Relaxed structures: Pm-3n Mo3Si(100) on Pnma NiSi(001)

2 cells of Mo3Si(100) on 3 of NiSi(001), with [010] along [100]; the film is strained by +4.6% and +2.2% in the plane and −1.3% along its normal. The learned potential PET-MAD placed the film on the substrate, for up to three pairs of terminations. DFT then relaxed up to 6 Å on each side of the interface, with the rest of the substrate held and the rest of the film rigid, and the same atoms of each slab alone.

The interface (30 Mo, 30 Ni and 40 Si atoms), relaxed in r2SCAN+rVV10:
100
Lattice="0 5.109 0 -9.9855 0 0 0 0 38.4" pbc="T T F"
Si -7.488 0.936 7.064
Si -4.159 0.936 7.064
Si -0.831 0.936 7.064
Ni -9.154 2.421 7.48
Ni -5.825 2.421 7.48
Ni -2.497 2.421 7.48
Ni -9.153 5.022 8.143
Ni -5.824 5.022 8.143
Ni -2.496 5.022 8.143
Si -7.489 3.463 8.618
Si -4.161 3.463 8.618
Si -0.832 3.463 8.618
Si -9.153 1.612 9.635
Si -5.825 1.612 9.635
Si -2.496 1.612 9.635
Ni -7.489 0.024 10.19
Ni -4.161 0.024 10.19
Ni -0.832 0.024 10.19
Ni -7.489 2.599 10.851
Ni -4.161 2.599 10.851
Ni -0.832 2.599 10.851
Si -9.153 4.193 11.448
Si -5.824 4.193 11.448
Si -2.496 4.193 11.448
Si -7.489 0.914 12.362
Si -4.161 0.914 12.362
Si -0.832 0.914 12.362
Ni -9.153 2.513 12.951
Ni -5.825 2.513 12.951
Ni -2.496 2.513 12.951
Ni -9.153 5.068 13.633
Ni -5.825 5.068 13.633
Ni -2.496 5.068 13.633
Si -7.489 3.469 14.222
Si -4.161 3.469 14.222
Si -0.832 3.469 14.222
Si -5.825 1.643 15.129
Si -9.113 1.626 15.168
Si -2.538 1.626 15.168
Ni -0.833 0.054 15.698
Ni -7.434 0.016 15.798
Ni -4.217 0.016 15.798
Ni -0.833 2.613 16.347
Ni -7.434 2.57 16.425
Ni -4.216 2.57 16.424
Si -9.151 4.179 16.979
Si -2.5 4.179 16.979
Si -5.826 4.15 17.187
Si -0.833 1.017 17.871
Si -7.545 0.909 18.026
Si -4.108 0.909 18.026
Ni -9.113 2.497 18.435
Ni -2.539 2.497 18.435
Ni -5.827 2.519 18.831
Ni -9.421 4.97 19.137
Ni -2.231 4.97 19.137
Ni -5.826 0.041 19.255
Si -0.834 3.232 19.78
Si -7.523 3.757 19.868
Si -4.129 3.757 19.866
Mo -8.012 1.294 20.635
Mo -3.643 1.294 20.634
Mo -5.828 2.443 21.869
Mo -0.836 4.964 21.879
Mo -5.828 4.983 21.958
Mo -0.836 2.353 22.077
Si -8.406 3.661 22.081
Si -3.251 3.661 22.081
Mo -8.315 1.106 23.074
Mo -3.342 1.106 23.074
Si -0.836 1.041 24.342
Si -5.829 1.122 24.299
Mo -7.074 3.665 24.338
Mo -4.583 3.665 24.337
Mo -9.584 3.659 24.374
Mo -2.073 3.659 24.374
Mo -8.322 1.109 25.514
Mo -3.335 1.109 25.514
Mo -5.828 2.38 26.721
Mo -0.835 2.38 26.721
Si -8.325 3.659 26.72
Si -3.332 3.659 26.72
Mo -5.83 4.942 26.721
Mo -0.837 4.942 26.721
Mo -8.323 1.105 27.966
Mo -3.331 1.105 27.966
Si -5.828 1.106 29.049
Si -0.835 1.106 29.049
Mo -9.569 3.659 29.06
Mo -7.083 3.66 29.057
Mo -4.576 3.659 29.06
Mo -2.09 3.66 29.057
Mo -8.32 1.103 30.491
Mo -3.327 1.103 30.491
Mo -5.825 2.428 31.237
Mo -0.832 2.428 31.237
Mo -5.821 4.885 31.238
Mo -0.828 4.885 31.238
Si -8.32 3.657 31.387
Si -3.327 3.657 31.387

The strained slab of Pm-3n Mo3Si(100) alone (30 Mo and 10 Si atoms), relaxed in r2SCAN+rVV10:
40
Lattice="0 5.109 0 -9.9855 0 0 0 0 24" pbc="T T F"
Mo -8.068 1.063 6.74
Mo -3.595 1.064 6.74
Si -8.326 3.619 7.714
Si -3.342 3.619 7.714
Mo -5.833 2.323 7.88
Mo -0.842 2.36 7.913
Mo -5.833 4.915 7.88
Mo -0.841 4.878 7.913
Mo -8.345 1.065 9.002
Mo -3.323 1.065 9.002
Si -5.834 1.064 10.217
Si -0.841 1.065 10.206
Mo -9.571 3.619 10.188
Mo -7.083 3.619 10.201
Mo -4.585 3.619 10.201
Mo -2.096 3.619 10.189
Mo -8.338 1.064 11.44
Mo -3.33 1.064 11.44
Mo -5.833 2.338 12.6
Mo -0.841 2.338 12.6
Si -8.331 3.618 12.599
Si -3.338 3.618 12.599
Mo -5.835 4.9 12.6
Mo -0.842 4.9 12.6
Mo -8.329 1.064 13.845
Mo -3.336 1.064 13.845
Si -5.833 1.064 14.928
Si -0.841 1.064 14.928
Mo -9.575 3.617 14.938
Mo -7.088 3.618 14.936
Mo -4.582 3.617 14.938
Mo -2.096 3.618 14.936
Mo -8.325 1.062 16.37
Mo -3.332 1.062 16.37
Mo -5.831 2.387 17.116
Mo -0.838 2.387 17.116
Mo -5.826 4.844 17.117
Mo -0.833 4.844 17.117
Si -8.325 3.615 17.265
Si -3.333 3.615 17.265

The interface (30 Mo, 30 Ni and 40 Si atoms), relaxed in r2SCAN+rVV10:
100
Lattice="0 5.109 0 -9.9855 0 0 0 0 38.4" pbc="T T F"
Si -7.488 0.936 6.904
Si -4.159 0.936 6.904
Si -0.831 0.936 6.904
Ni -9.154 2.421 7.321
Ni -5.825 2.421 7.321
Ni -2.497 2.421 7.321
Ni -9.153 5.022 7.983
Ni -5.824 5.022 7.983
Ni -2.496 5.022 7.983
Si -7.489 3.463 8.458
Si -4.161 3.463 8.458
Si -0.832 3.463 8.458
Si -9.153 1.612 9.476
Si -5.825 1.612 9.476
Si -2.496 1.612 9.476
Ni -7.489 0.024 10.031
Ni -4.161 0.024 10.031
Ni -0.832 0.024 10.031
Ni -7.489 2.599 10.691
Ni -4.161 2.599 10.691
Ni -0.832 2.599 10.691
Si -9.153 4.193 11.288
Si -5.824 4.193 11.288
Si -2.496 4.193 11.288
Si -7.489 0.914 12.203
Si -4.161 0.914 12.203
Si -0.832 0.914 12.203
Ni -9.153 2.513 12.791
Ni -5.825 2.513 12.791
Ni -2.496 2.513 12.791
Ni -9.153 5.068 13.474
Ni -5.825 5.068 13.474
Ni -2.496 5.068 13.474
Si -7.489 3.469 14.062
Si -4.161 3.469 14.062
Si -0.832 3.469 14.062
Si -9.136 1.642 14.994
Si -5.824 1.632 14.973
Si -2.513 1.642 14.994
Ni -7.487 0.035 15.587
Ni -4.162 0.035 15.587
Ni -0.832 0.046 15.584
Ni -0.832 2.624 16.241
Ni -7.441 2.58 16.257
Ni -4.208 2.58 16.257
Si -9.133 4.185 16.852
Si -5.825 4.187 16.873
Si -2.516 4.185 16.853
Si -0.832 0.981 17.723
Si -7.505 0.865 17.808
Si -4.144 0.864 17.808
Ni -8.954 2.465 18.298
Ni -2.697 2.465 18.3
Ni -5.822 2.558 18.49
Ni -5.825 0.048 18.998
Si -0.832 3.201 19.108
Ni -9.393 5.056 19.119
Ni -2.255 5.056 19.119
Si -7.586 3.784 19.532
Si -4.062 3.787 19.533
Mo -7.067 1.7 20.893
Mo -4.575 1.698 20.89
Mo -9.594 1.94 21.015
Mo -2.049 1.939 21.016
Si -5.823 4.369 21.144
Si -0.829 4.576 21.082
Mo -8.333 4.418 21.86
Mo -3.311 4.416 21.86
Mo -5.822 0.575 23.316
Mo -0.829 0.633 23.338
Si -8.31 1.892 23.263
Si -3.335 1.891 23.263
Mo -5.822 3.092 23.295
Mo -0.829 3.173 23.328
Mo -8.326 4.425 24.395
Mo -3.317 4.425 24.395
Mo -9.561 1.876 25.646
Mo -7.077 1.873 25.646
Mo -4.568 1.876 25.646
Mo -2.084 1.873 25.646
Si -5.82 4.429 25.647
Si -0.828 4.429 25.647
Mo -8.317 4.434 26.828
Mo -3.324 4.434 26.828
Mo -5.821 0.578 28.03
Mo -0.828 0.578 28.03
Si -8.315 1.876 28.035
Si -3.322 1.876 28.035
Mo -5.819 3.153 28.041
Mo -0.827 3.153 28.041
Mo -8.314 4.444 29.3
Mo -3.321 4.444 29.3
Mo -9.576 1.894 30.341
Mo -7.051 1.897 30.34
Mo -4.584 1.894 30.341
Mo -2.058 1.897 30.34
Si -5.817 4.43 30.515
Si -0.824 4.43 30.515
Mo -8.3 4.017 31.544
Mo -3.308 4.017 31.544

The strained slab of Pm-3n Mo3Si(100) alone (30 Mo and 10 Si atoms), relaxed in r2SCAN+rVV10:
40
Lattice="0 5.109 0 -9.9855 0 0 0 0 24" pbc="T T F"
Si -5.819 4.429 6.692
Si -0.826 4.429 6.692
Mo -9.608 1.876 6.833
Mo -7.02 1.874 6.833
Mo -4.615 1.876 6.833
Mo -2.028 1.874 6.833
Mo -8.315 4.426 7.577
Mo -3.322 4.426 7.577
Mo -5.818 0.592 9.046
Mo -0.826 0.592 9.046
Si -8.315 1.875 9.034
Si -3.322 1.875 9.034
Mo -5.818 3.161 9.043
Mo -0.826 3.161 9.043
Mo -8.314 4.424 10.11
Mo -3.321 4.424 10.11
Mo -9.557 1.878 11.384
Mo -7.073 1.876 11.384
Mo -4.565 1.878 11.384
Mo -2.08 1.876 11.384
Si -5.817 4.431 11.385
Si -0.824 4.431 11.385
Mo -8.313 4.436 12.566
Mo -3.32 4.436 12.566
Mo -5.817 0.581 13.768
Mo -0.824 0.581 13.768
Si -8.312 1.879 13.773
Si -3.319 1.879 13.773
Mo -5.816 3.156 13.779
Mo -0.823 3.156 13.779
Mo -8.31 4.447 15.037
Mo -3.318 4.447 15.037
Mo -9.573 1.896 16.079
Mo -7.047 1.9 16.078
Mo -4.58 1.896 16.079
Mo -2.054 1.9 16.078
Si -5.813 4.433 16.253
Si -0.82 4.433 16.253
Mo -8.297 4.019 17.281
Mo -3.304 4.019 17.281
